Relaxed point defects in ScAl3N4 (I-42m)

Each is one defect in a periodic cell, named by the atoms that it adds and removes. Nearby atoms may have rearranged, and its site needn't be the most stable one. Unless it was free, the lattice is the bulk crystal's, which may come from another functional.

One N vacancy (Al30N39Sc10, charge +3), loosely relaxed in r2SCAN:
79
Lattice="4.5124 0 8.9249 -9.0249 4.5124 0 -4.5124 -9.0249 0" pbc="T T T"
Sc -8.991 0.028 0.025
Sc -4.497 -9.007 0.078
N -10.181 -5.758 1.152
N -5.765 -5.684 1.155
N -7.843 -3.301 1.158
N -3.313 -3.296 1.171
N -10.296 -1.261 1.171
N -5.724 -1.212 1.182
N -1.185 -1.199 1.153
N -7.794 1.219 1.185
N -3.293 1.185 1.168
Al -6.826 -4.464 2.239
Al -2.281 -4.489 2.214
Al -9.022 -2.267 2.217
Al -4.519 -2.249 2.23
Al -6.763 -0.008 2.231
Al -2.27 -0.014 2.21
Al -9.02 2.236 2.209
Al -4.466 2.192 2.24
Al -4.802 -6.468 2.473
Al -10.979 -4.803 2.469
N -1.049 -3.47 3.25
N 1.068 -1.022 3.232
N -1.017 1.064 3.235
N -7.976 -5.58 3.29
N -3.473 -5.535 3.285
N -10.052 -3.474 3.286
N -5.576 -3.469 3.282
N -7.997 -1.054 3.253
N -3.453 -1.043 3.282
N -5.567 1.05 3.296
Al -9.042 -0.019 4.445
Sc -2.267 -6.774 4.458
Al -8.997 -4.535 4.504
Al -4.537 -4.474 4.503
Sc -2.248 -2.259 4.451
Sc -6.787 -2.244 4.452
Al -4.514 -0.007 4.47
Al 0.024 0.017 4.462
Sc -6.791 2.202 4.507
Sc -2.312 2.221 4.519
N -3.44 -7.979 5.642
N -5.581 -5.577 5.636
N -1.058 -5.587 5.631
N -7.974 -3.467 5.642
N -3.453 -3.466 5.644
N 1.016 -3.486 5.647
N -5.57 -1.055 5.645
N -1.043 -1.031 5.614
N -5.57 3.444 5.637
N -3.491 1.04 5.678
Al -4.509 -6.781 6.688
Al -6.794 -4.526 6.676
Al -2.247 -4.523 6.686
Al -9.044 -2.283 6.672
Al -4.469 -2.237 6.652
Al -0.017 -2.248 6.688
Al -6.767 0.026 6.661
Al -2.257 -0.004 6.695
Al 2.261 -0.021 6.707
Al -4.535 2.254 6.721
N -3.289 -5.742 7.727
N -5.713 -3.331 7.705
N -1.219 -3.298 7.732
N -7.853 -1.208 7.716
N 1.201 -1.215 7.735
N -1.215 1.213 7.73
N -1.162 -7.862 7.791
N -3.319 -1.2 7.753
N -5.725 1.183 7.761
N -3.343 3.344 7.796
Al -6.537 -2.024 8.634
Al -2.271 -6.791 8.911
Sc -4.484 -4.527 8.889
Sc -0.017 -4.478 8.91
Al -2.255 -2.251 8.92
Al 2.246 -2.255 8.91
Sc -0.017 -0.012 8.91
Al -2.254 2.24 8.91

One N vacancy (Al30N39Sc10, charge -3), loosely relaxed in r2SCAN:
79
Lattice="4.5124 0 8.9249 -9.0249 4.5124 0 -4.5124 -9.0249 0" pbc="T T T"
Al -6.787 -6.75 0.015
Sc -4.474 -4.615 0.028
Sc -9.148 -4.466 0.029
Al -2.234 -2.239 0.016
Sc -4.511 0.008 0.008
Al -6.774 2.244 0.009
Sc -4.375 -8.872 0.122
N -10.171 -5.866 1.204
N -5.848 -5.642 1.209
N -7.861 -3.27 1.176
N -3.309 -3.305 1.176
N -10.293 -1.246 1.16
N -5.716 -1.225 1.172
N -1.19 -1.218 1.209
N -7.83 1.16 1.168
N -3.273 1.168 1.191
Al -11.296 -4.542 2.13
Al -4.553 -6.785 2.16
Al -6.834 -4.471 2.243
Al -2.285 -4.546 2.213
Al -9.082 -2.266 2.218
Al -4.514 -2.266 2.229
Al -6.771 -0.021 2.223
Al -2.215 -0.008 2.235
Al -4.473 2.207 2.239
Al -9.007 2.254 2.212
N -1.041 -3.5 3.25
N -8 -5.563 3.302
N -3.499 -5.54 3.288
N -10.082 -3.486 3.285
N -5.59 -3.438 3.299
N -7.986 -1.066 3.276
N -3.456 -1.064 3.274
N 1.058 -1.1 3.325
N -5.547 1.007 3.27
N -1.105 1.048 3.362
Sc -2.299 -6.798 4.421
Sc -2.214 -2.261 4.417
Sc -6.769 -6.725 4.499
Al -9.044 -4.509 4.47
Al -4.517 -4.495 4.468
Al -0.011 -4.53 4.459
Sc -6.777 -2.233 4.498
Al -4.481 0.008 4.451
Al 0.007 -0.001 4.465
Sc -6.739 2.26 4.453
N -1.066 -5.582 5.626
N -7.984 -3.464 5.621
N -3.408 -3.448 5.596
N 1.054 -3.447 5.602
N -5.519 -1.013 5.624
N -3.469 -7.983 5.663
N -5.556 -5.525 5.664
N -1.038 -1.067 5.651
N -3.463 1.058 5.654
N -5.558 3.476 5.67
Al -4.445 -2.23 6.644
Al -4.514 -6.747 6.703
Al -2.262 -4.527 6.697
Al -6.788 -4.45 6.749
Al -9.005 -2.273 6.727
Al 0.008 -2.279 6.705
Al -6.739 0.049 6.654
Al -2.241 0.008 6.683
Al 2.274 0.017 6.73
Al -4.493 2.287 6.731
N -5.622 -3.239 7.625
N -7.788 -1.116 7.625
N -3.268 -1.197 7.735
N -5.706 1.224 7.75
N -1.198 1.199 7.732
N -1.226 -7.787 7.757
N -3.344 -5.693 7.761
N -1.186 -3.341 7.76
N 1.206 -1.213 7.755
N -3.273 3.299 7.753
Al -6.884 -2.383 8.866
Al -2.255 -2.284 8.916
Sc -4.546 -0.049 8.917

One N vacancy (Al30N39Sc10, charge -1), loosely relaxed in r2SCAN:
79
Lattice="4.5124 0 8.9249 -9.0249 4.5124 0 -4.5124 -9.0249 0" pbc="T T T"
Al -6.777 -6.756 0.002
Sc -4.504 -4.564 0.012
Sc -9.09 -4.503 0.013
Sc -9.051 -0.037 0.001
Sc -4.516 0.008 0.003
Al -11.356 -2.316 0.095
Sc -4.401 -8.907 0.175
N -10.123 -5.875 1.173
N -5.866 -5.602 1.174
N -7.863 -3.265 1.17
N -3.313 -3.294 1.176
N -10.271 -1.216 1.21
N -5.718 -1.216 1.175
N -1.174 -1.214 1.163
N -7.821 1.175 1.166
N -3.258 1.163 1.181
Al -4.573 -6.642 2.122
Al -11.168 -4.583 2.121
Al -6.84 -4.454 2.248
Al -2.283 -4.507 2.228
Al -9.058 -2.259 2.233
Al -4.517 -2.254 2.233
Al -6.769 -0.015 2.228
Al -2.216 -0.019 2.218
Al -9.01 2.242 2.21
Al -4.451 2.192 2.244
N 1.082 -1.049 3.234
N -1 1.067 3.231
N -7.982 -5.57 3.307
N -3.494 -5.534 3.291
N -10.078 -3.484 3.289
N -1.048 -3.463 3.275
N -5.589 -3.434 3.3
N -7.986 -1.053 3.283
N -3.44 -1.049 3.281
N -5.549 1.018 3.285
Sc -6.745 -6.773 4.446
Sc -2.284 -6.777 4.435
Al 0.036 0.009 4.424
Sc -6.753 2.258 4.446
Al -9.04 -4.526 4.475
Al -4.536 -4.498 4.474
Al -0.005 -4.515 4.463
Sc -2.251 -2.263 4.465
Sc -6.791 -2.241 4.496
Al -4.496 0 4.468
N -3.452 -7.984 5.647
N -5.577 -5.559 5.645
N -1.064 -5.571 5.629
N -7.997 -3.476 5.64
N -3.467 -3.458 5.646
N 1.055 -3.458 5.63
N -5.545 -1.035 5.636
N -1.026 -1.042 5.614
N -3.45 1.062 5.642
N -5.569 3.456 5.656
Al -4.515 -6.768 6.689
Al -0.007 -6.775 6.696
Al -6.791 -4.509 6.704
Al -2.267 -4.52 6.696
Al -4.526 -2.253 6.694
Al 0.008 -2.257 6.691
Al -6.761 -0.003 6.688
Al -2.248 -0.004 6.677
Al 2.277 0.004 6.723
Al -4.506 2.272 6.717
N -3.329 -5.714 7.739
N -5.752 -3.282 7.715
N -1.195 -3.315 7.737
N -7.805 -1.219 7.705
N -3.298 -1.209 7.732
N -5.716 1.201 7.749
N -1.208 1.193 7.721
N -1.182 -7.821 7.779
N 1.206 -1.207 7.75
N -3.313 3.324 7.783
Al -2.257 -2.267 8.916
Al 2.268 -2.25 8.923
Al -2.249 2.241 8.922

One N vacancy (Al30N39Sc10, charge -2, atomic moments summing to 0.5 μB), loosely relaxed in r2SCAN:
79
Lattice="4.5124 0 8.9249 -9.0249 4.5124 0 -4.5124 -9.0249 0" pbc="T T T"
Al -6.783 -6.749 0.007
Sc -4.49 -4.585 0.023
Sc -9.117 -4.486 0.023
Al -11.383 -2.364 0.008
Al -2.235 -2.241 0.011
Sc -9.059 -0.046 0.002
Sc -4.51 0.007 0.009
Al -6.768 2.237 0.001
Sc -4.385 -8.883 0.125
N -10.148 -5.874 1.187
N -5.86 -5.619 1.193
N -7.864 -3.267 1.174
N -3.309 -3.299 1.178
N -10.29 -1.239 1.18
N -5.717 -1.22 1.175
N -1.182 -1.214 1.191
N -7.826 1.166 1.167
N -3.265 1.169 1.187
Al -4.572 -6.718 2.139
Al -11.231 -4.564 2.121
Al -6.837 -4.46 2.247
Al -2.284 -4.532 2.219
Al -9.075 -2.264 2.225
Al -4.514 -2.258 2.232
Al -6.77 -0.019 2.227
Al -2.212 -0.011 2.226
Al -4.463 2.199 2.243
Al -9.009 2.252 2.209
N -7.992 -5.565 3.304
N -3.496 -5.545 3.289
N -10.084 -3.486 3.291
N -1.045 -3.482 3.259
N -5.587 -3.435 3.3
N -7.987 -1.061 3.279
N -3.448 -1.054 3.279
N 1.067 -1.069 3.282
N -5.55 1.015 3.281
N -1.054 1.057 3.307
Sc -2.286 -6.782 4.437
Sc -2.231 -2.262 4.439
Sc -6.747 2.262 4.45
Sc -6.76 -6.751 4.475
Al -9.042 -4.518 4.476
Al -4.524 -4.498 4.469
Al -0.008 -4.519 4.458
Sc -6.783 -2.237 4.498
Al -4.49 0.003 4.461
Al 0.018 0.001 4.452
N -1.063 -5.571 5.625
N -5.562 -5.546 5.649
N -7.989 -3.47 5.632
N -3.434 -3.452 5.617
N 1.054 -3.449 5.615
N -1.035 -1.058 5.636
N -5.534 -1.023 5.632
N -3.457 1.058 5.65
N -3.458 -7.983 5.655
N -5.563 3.462 5.665
Al -4.514 -6.758 6.695
Al -6.782 -4.484 6.721
Al -2.262 -4.52 6.697
Al -9.019 -2.264 6.71
Al 0.008 -2.267 6.7
Al -4.484 -2.243 6.667
Al -6.753 0.026 6.673
Al -2.245 0.001 6.683
Al 2.277 0.01 6.726
Al -4.496 2.28 6.728
N -3.338 -5.699 7.748
N -5.679 -3.264 7.662
N -7.798 -1.163 7.664
N -3.285 -1.203 7.735
N -1.199 1.192 7.727
N -1.213 -7.793 7.759
N -1.19 -3.327 7.752
N 1.207 -1.209 7.754
N -5.708 1.212 7.752
N -3.281 3.307 7.761
Al -2.256 -2.274 8.918

One Sc vacancy (Al30N40Sc9, charge -2, atomic moments summing to 0.7 μB), loosely relaxed in r2SCAN:
79
Lattice="4.5124 0 8.9249 -9.0249 4.5124 0 -4.5124 -9.0249 0" pbc="T T T"
Sc -4.505 -4.534 0.003
Al -11.311 -2.301 0.034
Sc -4.504 -0.001 0.01
Al -6.758 -6.778 0.051
N -3.265 -7.752 1.232
N -10.227 -5.723 1.178
N -5.717 -5.717 1.195
N -7.812 -3.314 1.174
N -3.314 -3.318 1.167
N -10.196 -1.183 1.166
N -5.723 -1.215 1.178
N -1.284 -1.244 1.228
N -7.808 1.212 1.174
N -3.312 1.216 1.197
Al -4.483 -6.819 2.195
Al -11.343 -4.482 2.16
Al -6.765 -4.519 2.236
Al -2.244 -4.515 2.218
Al -9.028 -2.257 2.22
Al -4.505 -2.259 2.222
Al -6.773 0.006 2.22
Al -2.22 0.011 2.212
Al -9.022 2.315 2.171
Al -4.521 2.264 2.234
N -7.968 -5.566 3.288
N -3.457 -5.535 3.283
N -10.048 -3.473 3.273
N -5.56 -3.461 3.28
N -1.031 -3.463 3.272
N -7.964 -1.054 3.278
N -3.481 -1.043 3.274
N 1.052 -1.047 3.28
N -5.567 1.047 3.28
N -1.062 1.066 3.313
Sc -2.261 -6.785 4.418
Sc -2.249 -2.245 4.422
Al -9.024 -4.513 4.459
Al -4.496 -4.508 4.462
Sc -6.768 -2.265 4.466
Al -9.024 -0.009 4.451
Al -4.513 -0.002 4.463
Al 0.003 0.001 4.45
Sc -6.779 2.26 4.452
Sc -2.26 2.268 4.509
N -3.45 -7.986 5.636
N -1.046 -5.583 5.635
N -5.522 -5.547 5.643
N -7.969 -3.47 5.635
N 1.046 -3.476 5.638
N -3.443 -3.449 5.64
N -5.565 -1.054 5.643
N -1.044 -1.059 5.632
N -3.472 1.02 5.639
N -5.565 3.458 5.624
Al -4.504 -6.776 6.689
Al -2.247 -4.52 6.684
Al -8.984 -2.284 6.705
Al -4.509 -2.258 6.698
Al -0.002 -2.265 6.686
Al -6.765 -0.001 6.696
Al -2.25 0.001 6.689
Al 2.263 -0.044 6.692
Al -4.488 2.304 6.74
Al -6.81 -4.538 6.751
N -1.313 -7.733 7.655
N -3.281 -5.735 7.745
N -5.705 -3.299 7.745
N -1.201 -3.316 7.744
N -7.806 -1.212 7.741
N -3.295 -1.21 7.744
N 1.195 -1.22 7.736
N -5.733 1.21 7.731
N -1.176 1.183 7.743
N -3.256 3.253 7.671
Sc -4.526 -4.523 8.919
Al -2.255 -2.262 8.921
Al 2.282 -2.229 8.922
Sc -4.51 0.026 8.909
Al -2.296 2.304 8.887

One Al vacancy (Al29N40Sc10, charge -2, atomic moments summing to 0.7 μB), loosely relaxed in r2SCAN:
79
Lattice="4.5124 0 8.9249 -9.0249 4.5124 0 -4.5124 -9.0249 0" pbc="T T T"
Al -6.768 -2.274 -0.001
Sc -4.485 -8.965 0.054
Sc -4.474 -4.598 0.098
N -6.052 -5.544 1.029
N -12.098 -3.485 1.014
N -10.169 -5.784 1.174
N -7.874 -3.253 1.174
N -3.3 -3.28 1.169
N -10.218 -1.158 1.162
N -5.732 -1.219 1.176
N -1.191 -1.23 1.18
N -3.316 1.141 1.165
N -7.787 1.214 1.173
Al -11.229 -4.528 2.205
Al -2.214 -4.455 2.247
Al -4.544 -2.287 2.229
Al -9.057 -2.222 2.233
Al -2.287 -0.074 2.238
Al -6.763 -0.002 2.232
Al -4.489 2.223 2.227
Al -8.979 2.288 2.227
Al -6.88 -4.45 2.269
N -8.01 -5.568 3.294
N -10.051 -3.453 3.281
N -5.621 -3.457 3.291
N -0.965 -3.41 3.274
N -3.527 -1.112 3.28
N -7.971 -1.041 3.288
N 1.105 -1.05 3.293
N -5.553 1.035 3.287
N -3.308 -5.318 3.395
N -1.251 0.796 3.447
Sc -6.72 -6.779 4.406
Sc -2.343 -6.744 4.371
Sc -2.241 -2.261 4.439
Al -9.038 -4.503 4.471
Al -4.488 -4.472 4.468
Al -0.007 -4.511 4.466
Sc -6.778 -2.236 4.495
Al -4.497 -0.005 4.463
Al -0.008 -0.046 4.475
Sc -6.758 2.244 4.475
N -3.485 -7.989 5.635
N -1.059 -5.574 5.625
N -5.551 -5.542 5.628
N -3.456 1.055 5.638
N -5.564 3.468 5.65
N -7.982 -3.463 5.651
N 1.06 -3.484 5.657
N -3.437 -3.415 5.675
N -1.031 -1.117 5.697
N -5.549 -1.03 5.656
Al -4.532 -6.77 6.656
Al -0.022 -6.763 6.686
Al -6.759 -4.508 6.692
Al -2.251 -4.523 6.689
Al 0.012 -2.307 6.731
Al -4.479 -2.232 6.691
Al -6.763 -0.004 6.71
Al -2.243 -0.004 6.67
Al 2.253 0.014 6.684
Al -4.492 2.27 6.691
N -1.224 -7.799 7.738
N -3.35 -5.722 7.705
N -5.671 -3.283 7.685
N -7.812 -1.219 7.741
N 1.22 -1.212 7.742
N -5.71 1.214 7.738
N -1.208 1.206 7.723
N -3.3 3.309 7.739
N -1.176 -3.366 7.804
N -3.277 -1.194 7.751
Al -2.34 -6.811 8.876
Sc -4.535 -4.504 8.919
Al -6.729 -2.281 8.912
Al 2.274 -2.247 8.921
Sc -4.491 0.021 8.915
Sc -0.025 -0.026 8.9
Al -2.24 2.268 8.911

One interstitial N atom (Al30N41Sc10, charge +1, atomic moments summing to 1.4 μB), loosely relaxed in r2SCAN:
81
Lattice="4.5124 0 8.9249 -9.0249 4.5124 0 -4.5124 -9.0249 0" pbc="T T T"
Al -6.771 -6.793 0
Sc -13.495 -4.507 0.001
Sc -9.003 -4.532 0
N -2.78 -3.682 0.994
N -3.732 -2.846 1.072
N -10.217 -5.734 1.176
N -5.689 -5.746 1.176
N -12.288 -3.314 1.178
N -7.758 -3.349 1.176
N -10.104 -1.33 1.172
N -1.212 -1.215 1.158
N -5.836 -1.109 1.186
N -7.848 1.228 1.167
N -3.312 1.193 1.172
Al -4.475 -6.794 2.217
Al -11.255 -4.532 2.233
Al -6.74 -4.537 2.228
Al -8.939 -2.33 2.246
Al -2.258 0.003 2.215
Al -9.024 2.259 2.223
Al -4.509 2.25 2.233
Al -2.014 -4.757 2.346
Al -6.831 0.06 2.254
Al -4.762 -2.026 2.381
N -7.946 -5.576 3.274
N -3.414 -5.58 3.274
N -10.043 -3.491 3.289
N -5.555 -3.452 3.296
N -1.017 -3.49 3.296
N -7.964 -1.067 3.316
N 1.054 -1.056 3.273
N -3.48 -1.017 3.291
N -1.027 1.033 3.253
N -5.574 1.066 3.3
Sc -6.732 -6.779 4.442
Sc -2.258 -2.259 4.438
Al 0.003 -0.013 4.448
Sc -2.231 -6.818 4.489
Al -8.997 -4.539 4.458
Al -4.478 -4.516 4.454
Sc -6.782 -2.269 4.522
Al -9 -0.019 4.501
Al -4.511 0.035 4.486
Sc -6.772 2.268 4.481
N -3.46 -7.995 5.636
N -5.524 -5.574 5.623
N -3.438 -3.466 5.623
N -5.534 -1.054 5.643
N -1.043 -1.066 5.625
N -3.42 1.053 5.627
N -5.536 3.465 5.637
N -1.033 -5.585 5.663
N -7.962 -3.499 5.657
N 1.062 -3.479 5.656
Al -4.497 -6.781 6.693
Al -6.73 -4.533 6.686
Al -2.257 -4.519 6.679
Al -9.005 -2.293 6.695
Al -4.485 -2.267 6.685
Al 0.001 -2.268 6.674
Al -6.741 -0.007 6.677
Al -2.236 -0.007 6.683
Al 2.281 0.01 6.671
Al -4.449 2.269 6.653
N -3.283 -5.732 7.739
N -5.683 -3.325 7.725
N -1.205 -3.309 7.736
N -7.781 -1.235 7.731
N -3.29 -1.211 7.729
N 1.227 -1.204 7.688
N -5.653 1.212 7.664
N -1.186 1.194 7.745
N -3.273 3.304 7.739
N -1.19 -7.829 7.752
Al 2.406 -2.162 8.752
Sc -0.041 -4.585 8.854
Al -6.72 -2.291 8.915
Al -2.261 -2.253 8.922
Sc -4.5 -0.011 8.908
Sc 0 -0.023 8.922
Al -2.242 2.246 8.921

One interstitial N atom (Al30N41Sc10, charge +3), loosely relaxed in r2SCAN:
81
Lattice="4.5124 0 8.9249 -9.0249 4.5124 0 -4.5124 -9.0249 0" pbc="T T T"
Al -2.276 -2.292 0.001
Sc -8.959 0.025 0.027
N -11.747 -3.436 1.127
N -3.81 -7.541 1.216
N -10.11 -5.809 1.157
N -5.847 -5.621 1.168
N -7.853 -3.275 1.156
N -3.327 -3.317 1.169
N -10.263 -1.248 1.163
N -5.708 -1.213 1.178
N -1.191 -1.241 1.186
N -7.763 1.218 1.18
N -3.256 1.17 1.172
Al -2.277 -4.493 2.209
Al -6.847 -4.431 2.25
Al -9.004 -2.254 2.23
Al -4.52 -2.257 2.233
Al -6.735 -0.007 2.235
Al -2.254 -0.035 2.219
Al -8.986 2.231 2.217
Al -4.43 2.177 2.248
Al -4.861 -6.466 2.442
Al -10.964 -4.817 2.428
N -1.03 -3.489 3.236
N -7.967 -5.577 3.314
N -3.485 -5.546 3.257
N -10.037 -3.478 3.3
N -5.582 -3.453 3.294
N -3.446 -1.062 3.28
N 1.107 -1.053 3.263
N -7.972 -1.049 3.259
N -5.541 1.042 3.303
N -1.031 1.052 3.274
Sc -2.26 -6.757 4.449
Sc -2.219 -2.264 4.431
Al -9.02 -0.014 4.441
Al -8.983 -4.535 4.525
Al -4.523 -4.47 4.48
Sc -6.773 -2.233 4.473
Al -4.496 -0.024 4.462
Al 0.043 -0.003 4.458
Sc -6.754 2.204 4.518
Sc -2.296 2.22 4.526
N -3.435 -7.972 5.618
N -5.549 -5.577 5.612
N -1.042 -5.571 5.62
N -3.426 -3.464 5.615
N 1.038 -3.482 5.642
N -1.017 -1.051 5.609
N -5.55 -1.044 5.648
N -7.96 -3.462 5.661
N -3.46 1.008 5.667
N -5.54 3.447 5.686
Al -4.433 -2.23 6.631
Al -4.496 -6.778 6.674
Al -6.744 -4.529 6.658
Al -2.237 -4.517 6.675
Al -9.028 -2.254 6.668
Al 0.005 -2.256 6.688
Al -6.753 0.029 6.667
Al -2.22 -0.022 6.69
Al 2.235 -0.002 6.674
Al -4.491 2.202 6.695
N -1.201 -7.797 7.744
N -3.294 -5.725 7.709
N -5.655 -3.324 7.658
N -1.205 -3.3 7.729
N -7.823 -1.192 7.716
N -3.291 -1.199 7.745
N 1.232 -1.218 7.738
N -1.169 1.186 7.72
N -3.247 3.289 7.745
N -5.696 1.188 7.769
Al -6.507 -2.048 8.615
Sc -4.656 4.342 8.756
Al -2.284 -6.763 8.911
Sc -4.47 -4.527 8.888
Sc -0.032 -4.502 8.915
Al -2.242 -2.251 8.919
Sc 0.015 -0.019 8.92
Al -2.192 2.218 8.909

One interstitial N atom (Al30N41Sc10, charge -3), relaxed in r2SCAN:
81
Lattice="4.5124 0 8.9249 -9.0249 4.5124 0 -4.5124 -9.0249 0" pbc="T T T"
Al -6.771 -6.763 0.007
N -2.263 -4.508 0.013
Sc -9.034 -4.443 0.021
Al -2.263 -2.437 0.014
Al -6.753 -2.243 0.017
Sc -4.493 -0.06 0.021
Sc -9.138 0.01 0.009
Al -6.746 2.248 0.002
N -10.204 -5.722 1.176
N -5.703 -5.732 1.178
N -12.311 -3.296 1.17
N -7.725 -3.349 1.2
N -1.208 -1.222 1.193
N -5.795 -1.133 1.219
N -7.817 1.233 1.184
N -3.311 1.199 1.184
N -3.506 -3.071 1.376
N -10.033 -1.411 1.362
Al -2.258 -4.499 2.012
Al -4.501 -6.771 2.19
Al -11.261 -4.514 2.219
Al -2.266 -0.018 2.229
Al -4.509 2.249 2.239
Al -9.015 2.257 2.226
Al -6.707 -4.513 2.251
Al -8.877 -2.34 2.331
Al -6.813 0.041 2.268
Al -4.652 -2.137 2.353
N -3.502 -5.521 3.218
N -1.024 -3.485 3.242
N -7.937 -5.593 3.261
N -10.03 -3.533 3.292
N 1.08 -1.061 3.294
N -3.503 -0.954 3.35
N -1.021 1.028 3.253
N -5.576 1.09 3.323
N -5.648 -3.401 3.408
N -7.904 -1.062 3.386
Sc -2.29 -6.776 4.327
Sc -6.683 -6.742 4.428
Al -9.002 -4.56 4.432
Al -4.495 -4.476 4.45
Sc -2.272 -2.271 4.373
Al 0.004 -0.017 4.447
Al -0.021 -4.532 4.474
Al -4.501 0.083 4.54
Sc -6.791 2.227 4.551
Sc -6.778 -2.187 4.681
N -3.463 -7.976 5.616
N -1.152 -5.609 5.567
N -8 -3.554 5.626
N -3.436 -3.436 5.63
N -1.066 -1.067 5.605
N -3.351 1.126 5.619
N -5.55 3.492 5.606
N -5.509 -5.54 5.655
N 1.007 -3.505 5.696
N -5.499 -0.952 5.747
Al -0.143 -6.888 6.611
Al -4.378 2.377 6.637
Al -4.482 -6.764 6.701
Al -6.715 -4.459 6.707
Al -2.255 -4.514 6.69
Al -0.038 -2.285 6.692
Al -4.452 -2.201 6.71
Al 2.221 -0.059 6.685
Al -2.233 0.009 6.697
Al -6.766 0.028 6.935
N -8.004 -1.417 7.544
N -5.529 1.441 7.6
N -1.3 -7.887 7.745
N -1.221 -3.313 7.748
N -5.679 -3.227 7.724
N 1.176 -1.264 7.725
N -3.314 -5.695 7.77
N -3.265 -1.178 7.761
N -1.159 1.195 7.757
N -3.202 3.374 7.759
Sc 0.115 -4.506 8.924
Al -6.76 -2.053 8.92
Sc -4.515 4.508 8.914

One interstitial N atom (Al30N41Sc10, charge +2, atomic moments summing to 0.7 μB), loosely relaxed in r2SCAN:
81
Lattice="4.5124 0 8.9249 -9.0249 4.5124 0 -4.5124 -9.0249 0" pbc="T T T"
Sc -13.485 -4.5 0.02
N -2.903 -3.659 1.013
N -5.691 -5.754 1.172
N -10.211 -5.729 1.174
N -12.275 -3.303 1.176
N -7.756 -3.339 1.173
N -3.932 -3.077 1.237
N -10.104 -1.303 1.162
N -1.231 -1.235 1.169
N -5.822 -1.098 1.177
N -7.837 1.234 1.169
N -3.314 1.197 1.173
Al -4.466 -6.788 2.214
Al -11.244 -4.525 2.23
Al -6.741 -4.539 2.212
Al -8.937 -2.327 2.247
Al -2.26 0.015 2.216
Al -9.013 2.257 2.224
Al -4.506 2.26 2.233
Al -6.828 0.075 2.258
Al -1.97 -4.768 2.377
Al -4.801 -1.948 2.438
N -1.019 1.036 3.246
N -7.939 -5.572 3.273
N -3.396 -5.567 3.265
N -10.04 -3.483 3.295
N -1.008 -3.484 3.297
N -5.53 -3.449 3.284
N -7.955 -1.065 3.317
N 1.057 -1.051 3.261
N -3.474 -0.999 3.291
N -5.568 1.069 3.298
Sc -6.727 -6.778 4.439
Sc -2.254 -2.25 4.438
Al 0.01 -0.012 4.444
Sc -2.228 -6.821 4.498
Al -8.997 -4.545 4.457
Al -4.46 -4.519 4.456
Sc -6.785 -2.275 4.523
Al -8.99 -0.017 4.51
Al -4.51 0.051 4.495
Sc -6.773 2.271 4.476
N -3.455 -8.002 5.642
N -5.517 -5.569 5.613
N -7.957 -3.512 5.649
N -3.433 -3.46 5.614
N -5.532 -1.056 5.632
N -1.039 -1.059 5.62
N -3.424 1.063 5.635
N -5.542 3.46 5.647
N -1.022 -5.588 5.671
N 1.068 -3.473 5.663
Al -4.494 -6.779 6.687
Al -6.724 -4.535 6.686
Al -2.266 -4.516 6.663
Al -8.997 -2.322 6.68
Al -4.478 -2.266 6.681
Al -0.001 -2.261 6.668
Al -6.738 -0.016 6.669
Al -2.23 0.001 6.676
Al 2.275 0.005 6.679
Al -4.444 2.276 6.659
N -3.275 -5.732 7.732
N -5.673 -3.327 7.719
N -1.209 -3.296 7.717
N -7.761 -1.258 7.705
N -3.276 -1.212 7.72
N 1.211 -1.218 7.73
N -5.658 1.189 7.689
N -1.194 1.211 7.735
N -3.281 3.316 7.745
N -1.184 -7.839 7.755
Al 2.466 -2.111 8.704
Sc -0.105 -4.662 8.751
Al -2.266 -6.805 8.92
Sc -4.485 -4.53 8.921
Al -6.707 -2.293 8.906
Al -2.254 -2.256 8.916
Sc -4.462 -0.016 8.903
Sc -0.012 0.011 8.913
Al -2.241 2.261 8.921

One interstitial N atom (Al30N41Sc10, charge -2, atomic moments summing to 0.8 μB), loosely relaxed in r2SCAN:
81
Lattice="4.5124 0 8.9249 -9.0249 4.5124 0 -4.5124 -9.0249 0" pbc="T T T"
Sc -9.028 -4.452 0.022
Sc -4.375 -4.528 0.009
Al -6.739 -2.256 0.014
Al -2.267 -2.287 0.016
Sc -9.114 -0.016 0.038
Sc -4.508 -0.021 0.016
Al -6.759 2.255 0.003
N -11.165 -0.22 0.22
N -10.21 -5.72 1.173
N -5.688 -5.724 1.164
N -7.718 -3.355 1.201
N -12.32 -3.295 1.172
N -1.198 -1.185 1.188
N -5.787 -1.133 1.206
N -7.824 1.23 1.188
N -3.303 1.215 1.178
N -3.47 -3.059 1.276
N -10.047 -1.465 1.396
Al -2.269 -4.476 2.1
Al -4.505 -6.763 2.201
Al -11.262 -4.512 2.216
Al -6.697 -4.523 2.248
Al -2.261 0.009 2.232
Al -9.019 2.272 2.222
Al -4.503 2.259 2.236
Al -8.854 -2.372 2.349
Al -4.62 -2.141 2.308
Al -6.801 0.037 2.264
N -3.501 -5.507 3.224
N -1.034 -3.467 3.243
N -7.929 -5.592 3.272
N -10.028 -3.545 3.301
N -3.486 -0.967 3.331
N 1.063 -1.042 3.283
N -5.569 1.088 3.311
N -1.032 1.052 3.268
N -5.61 -3.405 3.369
N -7.903 -1.065 3.376
Sc -2.278 -6.766 4.326
Sc -2.265 -2.255 4.405
Sc -6.715 -6.756 4.463
Al -9.003 -4.57 4.451
Al -4.499 -4.477 4.459
Al -0.018 -4.525 4.461
Al 0.003 0.002 4.451
Al -4.503 0.067 4.517
Sc -6.794 2.249 4.51
Sc -6.761 -2.218 4.638
N -3.462 -7.951 5.608
N -1.141 -5.59 5.558
N -7.999 -3.542 5.63
N -3.439 -3.437 5.638
N -1.061 -1.051 5.618
N -5.564 3.477 5.623
N -5.526 -5.537 5.652
N 1.018 -3.482 5.664
N -5.503 -0.978 5.717
N -3.406 1.103 5.653
Al -0.123 -6.848 6.599
Al -4.487 -6.751 6.697
Al -6.742 -4.487 6.705
Al -2.246 -4.51 6.691
Al -0.021 -2.269 6.693
Al -4.464 -2.218 6.712
Al -2.245 0.007 6.706
Al 2.224 -0.017 6.672
Al -4.46 2.327 6.674
Al -6.768 0.002 6.824
N -7.971 -1.347 7.522
N -1.276 -7.851 7.73
N -5.699 -3.255 7.722
N 1.178 -1.209 7.719
N -1.178 1.211 7.748
N -5.659 1.375 7.65
N -3.313 -5.689 7.764
N -1.19 -3.321 7.752
N -3.275 -1.195 7.766
N -3.256 3.343 7.757
Sc -0.004 -9.004 8.907
Al -2.255 -6.751 8.921
Al -6.77 -2.144 8.905
